Relaxed surfaces of Zn3Ti2GeN6 (Cm)

Miller indices refer to the conventional cell with roughly a = 5.6 Å, b = 9.7 Å, c = 5.2 Å, beta = 90.1°. A slab's termination, or an adsorbate's site, needn't be the most stable one. Unless it was free, the lattice is the bulk crystal's, which may come from another functional.

A (001) slab (2 Ge, 12 N, 4 Ti and 6 Zn atoms), relaxed in r2SCAN with the first 12 atoms held:
24
Lattice="5.6061 0 0 2.8031 4.89 0 0 0 23.1707" pbc="T T F"
N 3.173 1.508 9.987
N 5.976 3.382 9.987
N 0.536 0 10.116
Ge 2.273 0 10.625
Zn 5.128 1.617 10.646
Zn 2.325 3.273 10.646
N 2.397 0 12.525
N 5.069 1.714 12.702
N 2.266 3.176 12.702
Zn 0.425 0 13.296
Ti 3.239 1.631 13.257
Ti 6.042 3.259 13.257
N 2.378 0 7.533
N 5.079 1.675 7.643
N 2.276 3.215 7.643
Zn 0.44 0 7.991
Ti 3.223 1.609 8.003
Ti 6.026 3.281 8.003
N 3.188 1.531 15.196
N 5.991 3.359 15.196
N 0.573 0 15.366
Zn 5.137 1.611 15.519
Zn 2.334 3.279 15.519
Ge 2.318 0 16.023

A (010) slab (3 Ge, 18 N, 6 Ti and 9 Zn atoms), relaxed in r2SCAN:
36
Lattice="5.1745 0 0 -0.0196 5.6061 0 0 0 27.9082" pbc="T T F"
Ti 5.144 3.319 7.42
N 4.629 5.011 7.416
N 1.817 3.257 7.613
Zn 2.722 4.99 7.775
Zn 0.036 0.466 9.01
N 4.412 2.426 9.03
N 2.013 0.58 9.087
Ge 2.511 2.314 9.061
N 1.881 3.205 10.583
Ti 5.143 3.283 10.672
Zn 2.528 5.163 10.725
N 4.587 5.11 10.78
N 4.6 2.316 12.228
Ti 5.153 0.485 12.318
Zn 2.545 2.367 12.34
N 1.887 0.412 12.452
Zn 0.012 3.276 13.954
N 2.006 3.378 13.954
Ge 2.511 5.116 13.954
N 4.408 5.248 13.954
N 1.887 0.412 15.456
Ti 5.153 0.485 15.59
Zn 2.545 2.367 15.568
N 4.6 2.316 15.68
N 4.587 5.11 17.128
Ti 5.143 3.283 17.236
Zn 2.528 5.163 17.183
N 1.881 3.205 17.326
N 2.013 0.58 18.821
Ge 2.511 2.314 18.847
Zn 0.036 0.466 18.899
N 4.412 2.426 18.878
Zn 2.722 4.99 20.133
N 1.817 3.257 20.295
Ti 5.144 3.319 20.488
N 4.629 5.011 20.492

A (110) slab (3 Ge, 18 N, 6 Ti and 9 Zn atoms), relaxed in r2SCAN with the first 12 atoms held:
36
Lattice="5.1745 0 0 -0.0098 5.6364 0 0 0 27.6954" pbc="T T F"
N 4.595 1.051 12.23
Zn 2.539 1.161 12.226
Zn 0.011 3.017 12.214
N 2.005 3.067 12.3
N 1.877 0.05 13.838
Ti 5.147 0.196 13.844
Ge 2.509 3.932 13.809
N 4.408 3.997 13.922
N 1.868 3.07 15.337
N 4.586 1.177 15.389
Zn 2.529 1.118 15.482
Ti 5.137 3.002 15.466
N 2.009 0.251 7.44
Zn 0.134 0.009 7.527
N 4.604 3.871 7.456
Zn 2.72 4.129 7.603
Ge 2.545 1.145 8.915
Ti 5.165 3.005 8.931
N 4.429 1.154 9.046
N 1.94 2.896 8.969
N 1.901 0.284 10.487
Ti 5.163 0.186 10.587
Zn 2.564 3.967 10.605
N 4.618 4.01 10.557
Zn 2.522 3.973 17.016
Zn 0.001 0.177 17.052
N 4.57 3.848 17.125
N 1.995 0.238 17.187
Ge 2.489 1.116 18.682
N 1.853 2.857 18.714
Ti 5.112 3.028 18.742
N 4.38 1.19 18.856
Zn 2.597 4.114 19.991
N 1.786 0.227 20.177
N 4.525 4.044 20.246
Ti 5.127 0.152 20.323

A (130) slab (4 Ge, 24 N, 8 Ti and 12 Zn atoms), relaxed in r2SCAN with the first 24 atoms held:
48
Lattice="5.1745 0 0 -0.0294 9.7276 0 0 0 24.2909" pbc="T T F"
N 1.868 6.852 10.168
Zn 0.021 0.364 10.307
Ti 5.147 3.616 10.312
Ti 5.137 6.858 10.314
N 2.015 0.45 10.357
N 1.877 3.487 10.379
Ge 2.519 1.953 11.232
N 4.586 5.238 11.159
Zn 2.52 8.49 11.246
N 4.417 2.066 11.297
Zn 2.529 5.234 11.269
N 4.576 8.396 11.305
N 1.877 1.971 12.986
Ti 5.147 1.976 13.132
Zn 0.002 5.21 13.125
Ti 5.127 8.463 13.13
N 1.996 5.296 13.176
N 1.858 8.333 13.197
N 4.595 0.357 13.977
Ge 2.499 6.799 14.05
Zn 2.539 0.353 14.087
N 4.586 3.515 14.123
Zn 2.529 3.608 14.065
N 4.398 6.912 14.115
N 1.766 1.998 7.42
Ti 0.026 2.02 7.5
N 2.015 5.334 7.467
Ti -0.019 8.465 7.518
N 1.767 8.376 7.648
Zn 0.145 5.23 7.792
N 4.581 0.341 8.241
Zn 2.52 3.633 8.343
Zn 2.511 0.418 8.433
Ge 2.475 6.802 8.39
N 4.392 6.945 8.423
N 4.568 3.551 8.455
N 1.894 6.829 15.817
N 1.969 0.403 16.036
Ti 5.119 3.576 16.03
Ti 5.121 6.838 16.041
N 1.887 3.453 16.078
Zn 0.019 0.289 16.211
Ge 2.712 1.919 16.563
Zn 2.647 5.187 16.571
Zn 2.724 8.45 16.613
N 4.542 5.166 16.775
N 4.435 2.013 16.87
N 4.585 8.313 16.909
